Relaxed point defects in Bi2W3Te2O16 (C2/c)

Each is one defect in a periodic cell, named by the atoms that it adds and removes. Nearby atoms may have rearranged, and its site needn't be the most stable one. Unless it was free, the lattice is the bulk crystal's, which may come from another functional.

Ti in place of one Bi atom (Bi7O64Te8TiW12, atomic moments summing to 0.7 μB), loosely relaxed in HSE06:
92
Lattice="-10.7284 2.7849 0.0212 0 -11.1396 0 3.4697 -2.7849 10.7069" pbc="T T T"
O -4.257 0.693 0.094
O -4.299 -4.843 0.169
O -6.697 -0.603 0.199
W -3.046 -6.346 0.38
O -6.865 -6.189 0.381
W -2.989 -0.748 0.375
O -8.78 -8.047 0.944
O -8.718 -2.232 0.974
O -2.012 -7.47 1.345
O -1.867 -1.88 1.325
O -2.027 -10.267 1.392
O -1.969 -4.685 1.357
Bi -5.84 -4.574 1.685
Bi -5.913 0.965 1.656
Te -9.798 1.206 1.721
Te -9.438 -4.82 2.002
O -4.293 -6.241 2.183
O -4.149 -0.633 2.164
O -8.159 0.554 2.281
O -0.12 -8.797 2.589
O 0.093 -3.163 2.558
W -1.918 -9.102 2.722
W -1.79 -3.518 2.661
O -3.834 -8.791 2.882
O -8.407 -6.149 2.928
O -3.695 -3.217 2.853
O -6.178 -2.224 3.076
O 0.674 -11.644 3.224
O 0.537 -6.34 3.217
O -6.369 -7.81 3.283
Bi -8.499 -1.813 3.657
Te -4.527 -1.652 3.687
Te -4.661 -7.243 3.751
O -1.641 -4.667 3.99
O -1.713 -1.835 4.025
O -1.745 -10.261 4.062
O -1.843 -7.436 4.081
Ti -8.311 -7.499 4.173
O -5.636 -5.25 4.302
O -5.637 0.326 4.296
W -0.564 -0.739 4.943
O -7.677 -9.156 5.039
W -0.611 -6.384 4.959
O -7.701 -3.64 4.957
O 0.776 -10.426 5.22
O 0.646 -4.905 5.223
O -7.806 -6.39 5.501
O -7.872 -0.687 5.456
W -6.604 -10.381 5.742
O 0.353 -7.632 5.708
W -6.619 -4.774 5.732
O 0.428 -1.992 5.652
O -1.482 -11.376 6.413
O -1.583 -5.823 6.399
O -5.473 -9.216 6.617
O -5.488 -3.624 6.556
O -5.536 -6.412 6.701
O -5.551 -0.845 6.675
Te -2.658 -3.918 6.932
Te -2.7 -9.444 7.01
Bi 1.22 -3.752 6.999
Bi 1.158 -9.332 7.118
O -7.724 -4.933 7.509
O -1.038 -3.326 7.601
O -7.706 0.644 7.553
O -1.056 -8.896 7.683
O -3.519 -2.336 7.798
O -3.521 -7.895 7.871
W -5.406 -7.57 8.035
W -5.37 -2.013 8.007
O -7.305 -2.304 8.106
O -7.313 -7.867 8.155
O 0.97 -6.078 8.346
O 0.963 -11.627 8.379
O -3.111 -4.926 8.442
O -3.134 -10.483 8.508
Te 2.627 -12.201 9.006
Bi -1.333 -12.063 9.036
Te 2.635 -6.609 8.966
Bi -1.352 -6.436 9.048
O -5.407 -3.653 9.248
O -5.416 -9.236 9.311
O -5.252 -0.865 9.324
O -5.267 -6.424 9.355
O 1.424 -8.667 9.672
O 1.497 -3.068 9.683
W -4.261 -10.307 10.318
O -0.602 -10.328 10.314
O -0.519 -4.782 10.342
W -4.233 -4.698 10.298
O -2.961 -11.684 10.623
O -2.975 -6.121 10.612

Ti in place of one Bi atom (Bi7O64Te8TiW12, charge -1), loosely relaxed in HSE06:
92
Lattice="-10.7284 2.7849 0.0212 0 -11.1396 0 3.4697 -2.7849 10.7069" pbc="T T T"
O -4.234 0.71 0.108
O -4.3 -4.848 0.16
O -6.697 -0.582 0.183
W -3.06 -6.345 0.386
O -6.914 -6.168 0.402
W -2.966 -0.726 0.393
O -8.818 -8.062 0.895
O -8.75 -2.19 0.932
O -1.854 -1.88 1.338
O -1.968 -10.279 1.396
O -2.046 -7.48 1.361
O -1.974 -4.686 1.373
Bi -5.885 -4.507 1.734
Bi -5.904 0.996 1.682
Te -9.802 1.2 1.726
Te -9.269 -4.734 1.993
O -4.311 -6.256 2.167
O -4.14 -0.625 2.175
O -8.148 0.583 2.265
O 0.099 -3.17 2.571
W -1.857 -9.102 2.735
O -0.134 -8.735 2.688
W -1.786 -3.515 2.671
O -3.843 -8.826 2.887
O -8.481 -6.296 2.881
O -3.68 -3.203 2.871
O -6.151 -2.249 3.086
O 0.674 -11.653 3.233
O 0.486 -6.31 3.219
O -6.369 -7.861 3.262
Te -4.653 -7.289 3.714
Bi -8.507 -1.902 3.662
Te -4.512 -1.636 3.702
O -1.652 -4.661 4.005
O -1.711 -1.839 4.038
O -1.762 -10.285 4.087
Ti -8.334 -7.527 4.149
O -1.895 -7.43 4.114
O -5.692 -5.223 4.274
O -5.653 0.309 4.27
W -0.614 -6.387 4.929
O -7.733 -3.619 5.018
W -0.581 -0.724 4.959
O -7.685 -9.177 5.051
O 0.76 -10.429 5.233
O 0.642 -4.893 5.231
O -7.837 -6.374 5.496
O -7.876 -0.698 5.455
W -6.608 -10.398 5.734
O 0.348 -7.632 5.69
W -6.633 -4.786 5.727
O 0.416 -1.98 5.668
O -1.493 -11.376 6.441
O -1.563 -5.798 6.4
O -5.484 -3.643 6.548
O -5.467 -9.227 6.594
O -5.542 -0.863 6.637
O -5.548 -6.418 6.675
Te -2.635 -3.949 6.913
Te -2.69 -9.442 7.004
Bi 1.223 -3.743 6.986
Bi 1.181 -9.319 7.106
O -7.72 -4.946 7.535
O -1.034 -3.33 7.607
O -7.686 0.635 7.559
O -1.054 -8.874 7.672
O -3.524 -7.888 7.85
O -3.514 -2.345 7.779
W -5.404 -7.573 8.017
W -5.356 -2.023 7.98
O -7.316 -7.87 8.138
O -7.303 -2.31 8.099
O 0.97 -11.649 8.385
O 0.974 -6.091 8.369
O -3.11 -4.927 8.436
O -3.119 -10.466 8.516
Te 2.643 -12.203 9.008
Bi -1.329 -12.059 9.046
Te 2.648 -6.609 8.981
Bi -1.32 -6.432 9.077
O -5.408 -3.648 9.223
O -5.415 -9.234 9.277
O -5.266 -6.42 9.328
O -5.233 -0.862 9.283
O 1.441 -8.667 9.696
O 1.516 -3.072 9.692
W -4.269 -10.295 10.312
O -0.603 -10.324 10.289
W -4.228 -4.676 10.28
O -0.505 -4.766 10.368
O -2.958 -11.66 10.637
O -2.988 -6.105 10.626

Ti in place of one Bi atom (Bi7O64Te8TiW12, charge -2, atomic moments summing to 1 μB), loosely relaxed in HSE06:
92
Lattice="-10.7284 2.7849 0.0212 0 -11.1396 0 3.4697 -2.7849 10.7069" pbc="T T T"
O -4.291 -4.858 0.112
O -4.269 0.69 0.093
O -6.745 -0.571 0.225
W -3.077 -6.353 0.375
O -6.925 -6.155 0.415
W -2.978 -0.728 0.383
O -8.835 -8.026 0.91
O -8.769 -2.237 0.961
O -2.06 -7.499 1.343
O -1.976 -4.665 1.332
O -1.861 -1.883 1.324
O -2.009 -10.31 1.356
Bi -5.885 1.054 1.725
Te -9.809 1.224 1.738
Bi -5.86 -4.404 1.799
Te -9.034 -4.764 1.964
O -4.27 -6.235 2.172
O -4.153 -0.634 2.171
O -8.146 0.622 2.257
O -0.13 -8.838 2.552
O 0.113 -3.168 2.558
W -1.823 -9.12 2.694
W -1.782 -3.532 2.665
O -3.858 -8.84 2.868
O -3.649 -3.193 2.917
O -8.467 -6.281 2.997
O -6.126 -2.28 3.12
O -6.334 -7.862 3.22
O 0.728 -6.436 3.212
O 0.678 -11.655 3.263
Te -4.62 -7.295 3.69
Bi -8.529 -1.865 3.655
Te -4.507 -1.591 3.732
O -1.599 -4.729 3.945
O -1.685 -1.857 4.04
O -1.755 -10.305 4.067
O -1.82 -7.475 4.053
Ti -8.304 -7.579 4.236
O -5.652 0.266 4.198
O -5.691 -5.213 4.293
W -0.58 -6.433 4.948
W -0.587 -11.853 4.964
O -7.639 -9.19 5.042
O -7.723 -3.613 5.031
O 0.636 -4.915 5.195
O 0.773 -10.443 5.274
O -7.939 -0.656 5.411
O -7.801 -6.398 5.558
O 0.408 -7.674 5.69
W -6.633 -4.781 5.747
O 0.396 -1.968 5.701
W -6.519 0.673 5.757
O -1.516 -11.359 6.44
O -1.546 -5.932 6.357
O -5.462 -9.196 6.572
O -5.496 -3.618 6.584
O -5.616 -0.783 6.606
O -5.526 -6.391 6.701
Te -2.689 -9.44 7.005
Te -2.711 -3.822 6.987
Bi 1.241 -3.722 6.962
Bi 1.182 -9.308 7.147
O -7.732 0.66 7.54
O -7.722 -4.935 7.56
O -1.049 -3.338 7.641
O -1.056 -8.876 7.677
O -3.48 -2.243 7.732
O -3.526 -7.884 7.856
W -5.402 -7.563 8.028
W -5.453 -2.037 8.049
O -7.316 -7.868 8.142
O -7.423 -2.286 8.091
O 0.954 -11.628 8.407
O 0.909 -6.164 8.379
O -3.126 -10.45 8.521
O -3.159 -4.883 8.465
Te 2.626 -12.197 9.006
Bi -1.368 -12.067 9.039
Te 2.601 -6.606 9.003
Bi -1.334 -6.43 9.082
O -5.419 -9.229 9.267
O -5.461 -3.643 9.266
O -5.253 -0.838 9.298
O -5.273 -6.425 9.351
O 1.452 -8.715 9.688
O 1.484 -3.086 9.66
W -4.274 -10.277 10.326
O -0.631 -10.333 10.296
W -4.248 -4.669 10.307
O -0.525 -4.781 10.376
O -2.973 -11.644 10.644
O -3.002 -6.085 10.655

Ti in place of one Bi atom (Bi7O64Te8TiW12, charge -3), loosely relaxed in HSE06:
92
Lattice="-10.7284 2.7849 0.0212 0 -11.1396 0 3.4697 -2.7849 10.7069" pbc="T T T"
O -4.331 -4.918 0.133
O -4.254 0.664 0.069
O -6.723 -0.685 0.171
O -6.942 -6.261 0.335
W -3.054 -6.376 0.401
W -2.98 -0.749 0.384
O -8.94 -8.052 0.871
O -8.848 -2.242 0.901
O -1.868 -1.904 1.339
O -1.972 -10.297 1.384
O -2.018 -7.507 1.375
O -2.004 -4.704 1.371
Bi -6.024 -4.725 1.606
Bi -6.002 0.878 1.583
Te -9.871 1.201 1.704
Te -9.293 -4.794 2.004
O -4.273 -6.283 2.178
O -4.114 -0.639 2.171
O -8.197 0.621 2.196
O 0.066 -3.179 2.549
W -1.877 -9.134 2.739
O -0.148 -8.796 2.74
W -1.801 -3.535 2.676
O -3.835 -8.842 2.894
O -8.454 -6.321 2.867
O -3.669 -3.201 2.911
O -6.145 -2.177 3.124
O 0.625 -11.668 3.225
O -6.357 -7.823 3.235
O 0.475 -6.367 3.243
Te -4.645 -7.314 3.722
Bi -8.426 -2.021 3.744
Te -4.488 -1.622 3.714
O -1.648 -4.695 4.002
O -1.807 -10.328 4.09
O -1.894 -7.461 4.14
O -1.706 -1.87 4.052
Ti -8.315 -7.576 4.191
O -5.606 -5.208 4.295
O -5.576 0.377 4.278
W -0.612 -6.399 4.936
O -7.675 -9.146 5.039
O -7.752 -3.659 5.029
W -0.588 -0.728 4.963
O 0.738 -10.432 5.239
O 0.641 -4.913 5.257
O -7.891 -0.654 5.41
O -7.847 -6.359 5.481
W -6.536 -10.414 5.744
O 0.338 -7.638 5.72
W -6.553 -4.823 5.745
O 0.419 -1.975 5.676
O -1.509 -11.387 6.44
O -1.583 -5.797 6.397
O -5.506 -3.491 6.511
O -5.487 -9.044 6.563
O -5.567 -6.274 6.712
O -5.559 -0.69 6.667
Te -2.614 -3.945 6.899
Te -2.672 -9.415 6.995
Bi 1.254 -3.713 6.965
Bi 1.228 -9.296 7.096
O -7.702 -10.443 7.553
O -7.721 -4.906 7.551
O -1.019 -3.324 7.594
O -1.037 -8.889 7.685
O -3.502 -2.312 7.728
O -3.497 -7.85 7.818
W -5.352 -2.057 7.913
W -5.404 -7.601 7.97
O -7.352 -7.804 8.146
O -7.325 -2.253 8.095
O 0.946 -11.632 8.382
O 0.951 -6.076 8.369
O -3.107 -4.903 8.421
O -3.127 -10.45 8.482
Te 2.633 -12.145 8.998
Bi -1.37 -12.041 9.043
Te 2.636 -6.551 8.968
Bi -1.372 -6.439 9.086
O -5.225 -0.776 9.245
O -5.445 -9.15 9.285
O -5.235 -6.349 9.281
O -5.424 -3.562 9.267
O 1.441 -8.7 9.715
O 1.517 -3.108 9.697
W -4.401 -10.41 10.233
W -4.34 -4.761 10.242
O -0.592 -10.377 10.328
O -0.512 -4.805 10.377
O -2.978 -11.693 10.631
O -2.997 -6.15 10.625

Nb in place of one Te atom (Bi8NbO64Te7W12, charge +1), loosely relaxed in r2SCAN:
92
Lattice="-10.7284 2.7849 0.0212 0 -11.1396 0 3.4697 -2.7849 10.7069" pbc="T T T"
O -4.281 -4.922 0.105
O -4.271 0.623 0.108
O -6.745 -6.295 0.385
W -3.014 -6.341 0.358
W -2.979 -0.83 0.38
O -6.733 -0.7 0.351
O -8.783 -7.991 1.131
O -8.708 -2.444 1.086
O -1.952 -10.235 1.252
O -1.828 -7.439 1.311
O -1.931 -4.706 1.31
O -1.798 -1.918 1.305
Bi -5.872 -4.557 1.739
Te -9.815 -4.502 1.721
Bi -5.89 0.968 1.743
Te -9.848 1.084 1.726
O -4.109 -6.175 2.206
O -4.063 -0.629 2.206
O -8.178 -5.068 2.434
O -8.184 0.594 2.419
W -1.853 -9.086 2.597
O 0.079 -8.826 2.552
O 0.099 -3.272 2.585
W -1.812 -3.579 2.674
O -3.755 -8.784 2.763
O -3.729 -3.273 2.756
O -6.214 -7.78 3.024
O -6.168 -2.242 2.998
O 0.42 -11.791 3.205
O 0.481 -6.206 3.182
Bi -8.467 -7.359 3.692
Te -4.554 -7.236 3.696
Bi -8.469 -1.797 3.704
Te -4.504 -1.721 3.678
O -1.739 -10.268 3.897
O -1.71 -4.733 4.003
O -1.836 -1.921 3.972
O -1.781 -7.491 4.057
O -5.646 -5.23 4.304
O -5.647 0.305 4.28
W -0.748 -0.739 4.937
W -0.627 -6.377 4.994
O -7.598 -3.469 5.088
O -7.489 -9.006 5.185
O 0.533 -10.481 5.266
O 0.623 -4.888 5.257
O -7.906 -6.199 5.476
O -7.88 -0.584 5.468
O 0.393 -7.608 5.725
W -6.552 -10.368 5.764
W -6.615 -4.757 5.764
O 0.148 -1.968 5.811
O -2.008 -11.318 6.18
O -1.624 -5.878 6.419
O -5.11 -9.364 6.606
O -5.549 -6.475 6.673
O -5.424 -3.696 6.713
O -5.512 -0.914 6.695
Bi 1.236 -9.332 7.023
Te -2.694 -3.868 7.045
Nb -2.861 -9.614 7.069
Bi 1.209 -3.766 7.071
O -1.169 -9.036 7.45
O -7.713 -4.945 7.577
O -7.586 0.59 7.611
O -1.047 -3.394 7.794
O -3.496 -7.873 7.857
W -5.37 -7.584 8.042
O -3.507 -2.328 7.973
O -7.283 -7.95 8.093
O -7.33 -2.317 8.136
W -5.411 -2.029 8.073
O 0.933 -6.047 8.316
O 0.977 -11.756 8.38
O -3.16 -4.945 8.519
O -3.223 -10.534 8.599
Te 2.663 -12.24 9.038
Te 2.57 -6.622 9.016
Bi -1.401 -6.494 9.034
Bi -1.289 -12.155 9.093
O -5.375 -9.228 9.391
O -5.315 -6.421 9.359
O -5.433 -3.657 9.412
O -5.332 -0.863 9.404
O 1.428 -8.673 9.617
O 1.47 -3.177 9.643
W -4.274 -10.354 10.425
O -0.532 -10.419 10.371
O -0.533 -4.88 10.407
W -4.254 -4.754 10.362
O -2.997 -6.205 10.612
O -2.998 -11.777 10.665

Nb in place of one Te atom (Bi8NbO64Te7W12, charge -1, atomic moments summing to 1.9 μB), loosely relaxed in r2SCAN:
92
Lattice="-10.7284 2.7849 0.0212 0 -11.1396 0 3.4697 -2.7849 10.7069" pbc="T T T"
O -4.299 -4.943 0.065
O -4.266 0.633 0.136
O -6.721 -0.712 0.342
O -6.753 -6.268 0.39
W -2.958 -6.276 0.39
W -3.001 -0.857 0.374
O -8.776 -7.986 1.126
O -8.707 -2.45 1.068
O -1.928 -10.215 1.246
O -1.803 -7.429 1.33
O -1.993 -4.691 1.333
O -1.8 -1.911 1.325
Te -9.806 -4.498 1.716
Bi -5.827 -4.519 1.73
Te -9.886 1.013 1.737
Bi -5.863 0.962 1.792
O -4.12 -6.178 2.211
O -4.071 -0.627 2.221
O -8.205 0.535 2.432
O -8.171 -5.022 2.45
W -1.836 -9.086 2.598
O 0.093 -8.827 2.562
O 0.07 -3.305 2.589
W -1.93 -3.523 2.742
O -3.811 -3.26 2.727
O -3.746 -8.793 2.752
O -6.19 -7.809 3.028
O -6.225 -2.201 2.974
O 0.427 -6.195 3.143
O 0.435 -11.808 3.201
Bi -8.46 -7.367 3.728
Te -4.538 -7.244 3.7
Bi -8.478 -1.754 3.662
Te -4.612 -1.618 3.742
O -1.716 -10.29 3.891
O -1.813 -7.498 4.048
O -1.762 -4.75 4.017
O -1.887 -1.983 3.996
O -5.644 -5.235 4.307
O -5.537 0.184 4.255
W -0.698 -0.747 4.905
W -0.65 -6.35 4.954
O -7.588 -3.465 5.096
O -7.412 -9.008 5.17
O 0.593 -4.881 5.239
O 0.59 -10.457 5.273
O -7.9 -0.6 5.432
O -7.911 -6.185 5.484
O 0.394 -7.59 5.652
W -6.545 -10.383 5.816
W -6.621 -4.763 5.769
O 0.162 -1.98 5.798
O -2.006 -11.211 6.202
O -1.64 -5.903 6.411
O -4.894 -9.345 6.528
O -5.51 -6.477 6.666
O -5.423 -3.691 6.719
O -5.518 -0.9 6.728
Bi 1.103 -9.262 7.014
Te -2.7 -3.85 7.041
Bi 1.215 -3.771 7.049
Nb -2.883 -9.678 7.062
O -1.191 -8.863 7.479
O -7.692 -4.951 7.586
O -7.606 0.575 7.595
O -1.052 -3.391 7.772
O -3.463 -7.845 7.983
W -5.322 -7.584 8.04
O -3.51 -2.323 7.97
O -7.24 -7.989 8.065
O -7.337 -2.322 8.148
W -5.423 -2.045 8.092
O 0.915 -6.124 8.283
O 0.991 -11.75 8.388
O -3.181 -4.955 8.492
O -3.205 -10.556 8.627
Bi -1.504 -6.673 8.883
Te 2.681 -12.234 9.032
Te 2.546 -6.648 9.023
Bi -1.269 -12.082 9.151
O -5.379 -9.258 9.368
O -5.34 -6.422 9.361
O -5.429 -3.663 9.413
O -5.322 -0.888 9.427
O 1.487 -8.646 9.63
O 1.457 -3.191 9.64
W -4.238 -4.767 10.349
O -0.469 -10.386 10.391
W -4.261 -10.347 10.431
O -0.532 -4.898 10.412
O -3.008 -6.228 10.578
O -2.974 -11.759 10.709

Nb in place of one Te atom (Bi8NbO64Te7W12, charge -3), loosely relaxed in r2SCAN:
92
Lattice="-10.7284 2.7849 0.0212 0 -11.1396 0 3.4697 -2.7849 10.7069" pbc="T T T"
O -4.3 -4.981 0.048
O -4.265 0.571 0.124
O -6.733 -0.743 0.322
O -6.729 -6.287 0.412
W -2.887 -6.21 0.419
W -3.03 -0.935 0.412
O -8.755 -2.432 1.026
O -8.807 -7.953 1.09
O -1.942 -10.19 1.213
O -1.783 -7.398 1.434
O -2.029 -4.72 1.375
O -1.792 -1.936 1.413
Te -9.835 -4.504 1.715
Bi -5.812 -4.511 1.712
Te -9.931 0.988 1.739
Bi -5.907 0.929 1.752
O -4.129 -6.18 2.221
O -4.077 -0.621 2.281
O -8.183 -5.024 2.415
O -8.216 0.542 2.385
W -1.849 -9.074 2.588
O 0.097 -8.841 2.564
O 0.104 -3.328 2.625
O -3.745 -8.801 2.781
W -1.964 -3.494 2.823
O -3.845 -3.27 2.755
O -6.199 -7.807 2.987
O -6.254 -2.2 2.953
O 0.434 -11.807 3.186
O 0.43 -6.22 3.169
Bi -8.541 -1.734 3.64
Bi -8.478 -7.368 3.686
Te -4.568 -7.241 3.692
O -1.706 -10.322 3.849
Te -4.676 -1.605 3.78
O -1.778 -7.533 4.134
O -1.729 -4.784 4.055
O -1.873 -2.01 4.071
O -5.614 0.154 4.233
O -5.654 -5.234 4.272
W -0.7 -0.717 4.92
W -0.629 -6.316 4.988
O -7.4 -8.97 5.1
O -7.575 -3.453 5.076
O 0.599 -10.424 5.247
O 0.621 -4.865 5.275
O -7.899 -0.561 5.336
O -7.917 -6.167 5.444
O 0.425 -7.559 5.707
W -6.621 -4.757 5.743
W -6.554 -10.323 5.845
O 0.214 -1.941 5.799
O -1.954 -11.147 6.209
O -4.913 -9.347 6.488
O -1.616 -5.878 6.458
O -5.544 -6.518 6.599
O -5.413 -3.71 6.691
O -5.482 -0.934 6.661
Bi 1.126 -9.227 7.002
Te -2.633 -3.831 7.05
Nb -2.845 -9.633 7.093
Bi 1.331 -3.556 7.067
O -7.489 0.615 7.373
O -1.127 -8.831 7.571
O -7.696 -4.941 7.558
O -1.008 -3.349 7.805
O -3.441 -7.81 7.914
O -3.503 -2.32 7.946
W -5.349 -7.606 7.992
O -7.225 -8.005 8.097
O -7.329 -2.315 8.104
W -5.406 -2.039 8.056
O 0.897 -6.149 8.311
O 1.037 -12.035 8.47
O -3.15 -4.937 8.484
O -3.177 -10.541 8.623
Bi -1.488 -6.701 8.855
Te 2.545 -6.632 9.007
Bi -1.117 -12.041 9.175
O -5.342 -6.396 9.295
Te 2.711 -11.965 9.437
O -5.308 -9.214 9.355
O -5.425 -3.653 9.375
O -5.307 -0.865 9.377
O 1.522 -8.602 9.617
O 1.409 -3.448 9.672
W -4.261 -4.793 10.314
O -0.369 -10.412 10.446
W -4.243 -10.347 10.427
O -3.052 -6.258 10.562
O -0.605 -5.001 10.579
O -2.984 -11.756 10.713

Nb in place of one Te atom (Bi8NbO64Te7W12, charge -2, atomic moments summing to 0.9 μB), loosely relaxed in r2SCAN:
92
Lattice="-10.7284 2.7849 0.0212 0 -11.1396 0 3.4697 -2.7849 10.7069" pbc="T T T"
O -4.301 -4.98 0.068
O -4.272 0.564 0.116
O -6.736 -0.743 0.33
O -6.725 -6.291 0.42
W -2.94 -6.266 0.403
W -3.035 -0.937 0.406
O -8.756 -2.432 1.033
O -8.793 -7.966 1.094
O -1.954 -10.184 1.218
O -1.803 -7.385 1.434
O -1.99 -4.679 1.362
O -1.798 -1.917 1.419
Te -9.842 -4.498 1.718
Bi -5.843 -4.518 1.724
Bi -5.91 0.927 1.742
Te -9.931 1.001 1.732
O -4.114 -6.165 2.222
O -4.094 -0.628 2.268
O -8.19 -5.028 2.424
O -8.227 0.539 2.387
W -1.856 -9.074 2.593
O 0.085 -8.836 2.558
O 0.076 -3.309 2.622
O -3.751 -8.787 2.782
W -1.957 -3.526 2.786
O -3.812 -3.276 2.78
O -6.197 -7.775 2.996
O -6.243 -2.216 2.972
O 0.425 -11.802 3.187
O 0.421 -6.212 3.17
Bi -8.527 -1.742 3.648
Bi -8.463 -7.361 3.68
Te -4.56 -7.226 3.701
Te -4.671 -1.59 3.79
O -1.72 -10.315 3.858
O -1.772 -7.525 4.138
O -1.755 -4.771 4.052
O -1.877 -1.999 4.068
O -5.606 0.155 4.231
O -5.655 -5.232 4.278
W -0.701 -0.719 4.907
W -0.615 -6.326 4.997
O -7.391 -8.973 5.097
O -7.577 -3.457 5.089
O 0.589 -10.418 5.244
O 0.614 -4.855 5.267
O -7.89 -0.564 5.339
O -7.917 -6.176 5.453
O 0.442 -7.559 5.71
W -6.544 -10.321 5.848
W -6.614 -4.756 5.753
O 0.214 -1.93 5.797
O -1.947 -11.18 6.207
O -4.9 -9.347 6.494
O -1.604 -5.873 6.456
O -5.541 -6.52 6.606
O -5.405 -3.711 6.696
O -5.475 -0.935 6.66
Bi 1.155 -9.239 6.993
Nb -2.833 -9.628 7.086
Te -2.639 -3.832 7.05
Bi 1.341 -3.559 7.063
O -7.488 0.619 7.37
O -1.128 -8.85 7.527
O -7.694 -4.942 7.567
O -1.015 -3.323 7.804
O -3.433 -7.818 7.916
W -5.346 -7.608 7.998
O -3.497 -2.319 7.954
O -7.227 -8.001 8.1
O -7.328 -2.307 8.102
W -5.402 -2.034 8.058
O 0.899 -6.146 8.311
O 1.019 -12.04 8.455
O -3.135 -4.935 8.494
O -3.166 -10.537 8.617
Bi -1.487 -6.67 8.883
Te 2.55 -6.616 9.002
Bi -1.153 -12.123 9.125
O -5.332 -6.396 9.298
Te 2.694 -11.974 9.421
O -5.302 -9.217 9.358
O -5.423 -3.65 9.377
O -5.304 -0.859 9.373
O 1.511 -8.623 9.66
O 1.409 -3.444 9.672
W -4.267 -4.791 10.321
W -4.237 -10.35 10.426
O -0.393 -10.429 10.423
O -3.049 -6.256 10.572
O -0.6 -5.009 10.559
O -2.978 -11.763 10.694

Nb in place of one Te atom (Bi8NbO64Te7W12, atomic moments summing to 0.9 μB), loosely relaxed in r2SCAN:
92
Lattice="-10.7284 2.7849 0.0212 0 -11.1396 0 3.4697 -2.7849 10.7069" pbc="T T T"
O -4.265 -4.923 0.117
O -4.271 0.636 0.118
W -3.013 -6.361 0.375
O -6.748 -6.281 0.361
W -3.002 -0.828 0.372
O -6.74 -0.707 0.369
O -8.768 -8.013 1.089
O -8.722 -2.446 1.1
O -1.943 -10.279 1.328
O -1.845 -7.477 1.328
O -1.915 -4.729 1.335
O -1.826 -1.936 1.294
Bi -5.875 -4.568 1.742
Te -9.823 -4.49 1.724
Te -9.828 1.107 1.7
Bi -5.889 0.978 1.751
O -4.101 -6.19 2.215
O -4.071 -0.645 2.213
O -8.175 -5.031 2.418
O -8.173 0.624 2.414
W -1.839 -9.109 2.65
O 0.081 -8.822 2.574
O 0.106 -3.254 2.572
W -1.788 -3.572 2.674
O -3.741 -8.803 2.797
O -3.717 -3.286 2.77
O -6.194 -7.794 3.036
O -6.157 -2.273 3.013
O 0.417 -11.769 3.166
O 0.465 -6.196 3.179
Bi -8.471 -7.399 3.701
Te -4.542 -7.241 3.71
Bi -8.441 -1.836 3.743
Te -4.491 -1.739 3.68
O -1.74 -10.251 4.003
O -1.696 -4.711 4.022
O -1.834 -1.913 3.982
O -1.8 -7.48 4.065
O -5.631 -5.249 4.307
O -5.651 0.294 4.291
W -0.624 -6.376 4.999
W -0.707 -0.776 4.963
O -7.589 -3.504 5.092
O -7.516 -9.023 5.16
O 0.587 -10.514 5.262
O 0.638 -4.906 5.271
O -7.909 -6.215 5.472
O -7.877 -0.609 5.487
O 0.396 -7.621 5.689
O 0.243 -2.041 5.738
W -6.55 -10.357 5.772
W -6.601 -4.802 5.78
O -1.851 -11.418 6.287
O -1.616 -5.889 6.433
O -5.16 -9.347 6.615
O -5.556 -6.43 6.691
O -5.432 -3.697 6.72
O -5.528 -0.913 6.698
Bi 1.223 -9.358 7.046
Nb -2.818 -9.574 7.069
Te -2.724 -3.874 7.052
Bi 1.203 -3.73 7.059
O -1.123 -8.982 7.436
O -7.726 -4.953 7.584
O -7.611 0.603 7.605
O -1.073 -3.371 7.761
O -3.536 -7.848 7.904
O -3.528 -2.335 7.977
O -7.308 -7.925 8.069
W -5.364 -7.563 8.076
O -7.349 -2.331 8.147
W -5.44 -2.032 8.074
O 0.945 -11.725 8.333
O 0.906 -6.094 8.338
O -3.168 -4.947 8.536
O -3.253 -10.603 8.599
Te 2.624 -12.199 9.008
Te 2.55 -6.646 9.025
Bi -1.405 -6.524 9.029
Bi -1.392 -12.129 9.073
O -5.421 -9.207 9.394
O -5.356 -6.391 9.392
O -5.438 -3.652 9.427
O -5.36 -0.866 9.4
O 1.45 -8.699 9.643
O 1.459 -3.159 9.654
O -0.543 -10.415 10.372
W -4.266 -10.335 10.369
O -0.558 -4.872 10.387
W -4.266 -4.757 10.375
O -3.006 -6.209 10.627
O -3.009 -11.786 10.686
